Crystal record: Ca2Cr2N3 (C2/m)

Ca2Cr2N3 was modelled from Ca2Fe2N3 (C2/m; itself a constructed crystal) by replacing Fe by Cr.

How was it computed?
Quantum ESPRESSO relaxed the cell in PBEsol, with GBRV 1.5 ultrasoft PBEsol pseudopotentials, cutoffs of 40 Ry for the orbitals and 320 Ry for the density, and Gaussian smearing of 0.1 eV.

Computing times, on virtual CPUs of a shared Intel Xeon server
Method | k-points | One run
PBEsol (Quantum ESPRESSO) | 12×12×7 | 3.1 min on 8 CPUs
r2SCAN (VASP) | 12×12×7 | not given
PBEsol+DMFT (w2dynamics) | 12×12×6 | not given
One run is the wall time to compute the 7-atom cell from scratch, at fixed geometry with those k-points, plus any analysis of its bands, orbitals and charges, which differs between methods. DMFT's k-points and times are for primitive cells, which can have fewer atoms, and one run covers its bands and all the iterations of its loop.

The properties listed below are for a state with no moment on Cr. The density of states is a broadened average over interpolated bands, and can be 20% or more from the value at the Fermi level itself.

Where are the atoms?
The crystal is monoclinic (C2/m). Its primitive cell in extended XYZ format, in Å:
7
Lattice="-1.5931 5.0826 -0.0806 1.5931 5.0826 -0.0806 0 -1.5067 -5.3145" pbc="T T T"
N 0 0 0
N 0 2.552 -1.287
N 0 6.107 -4.189
Ca 0 2.983 -3.64
Ca 0 5.676 -1.836
Cr 0 0.247 -4.823
Cr 0 8.411 -0.653

What does the calculation predict?
Property | PBEsol
Formation energy (eV/atom) | −0.933
Volume per atom (Å³) | 12.35
Density of states at E_F (states/eV per atom) | 0.57

It has no band gap in PBEsol, and the states at the Fermi level are mainly Cr d. The machine-learned potential SevenNet-0 has no result, as it relaxes the parent to another structure. Dynamical mean-field theory (PBEsol+DMFT in w2dynamics; U = 5.7 eV and J = 0.7 eV on Cr d; a static U of 6 eV on N p) describes the paramagnet at 600 K. Such results depend on U and J, and some true Mott insulators stay metals. The paramagnet is a Fermi liquid. It has a mass enhancement of 1.4 and no large unscreened d moment.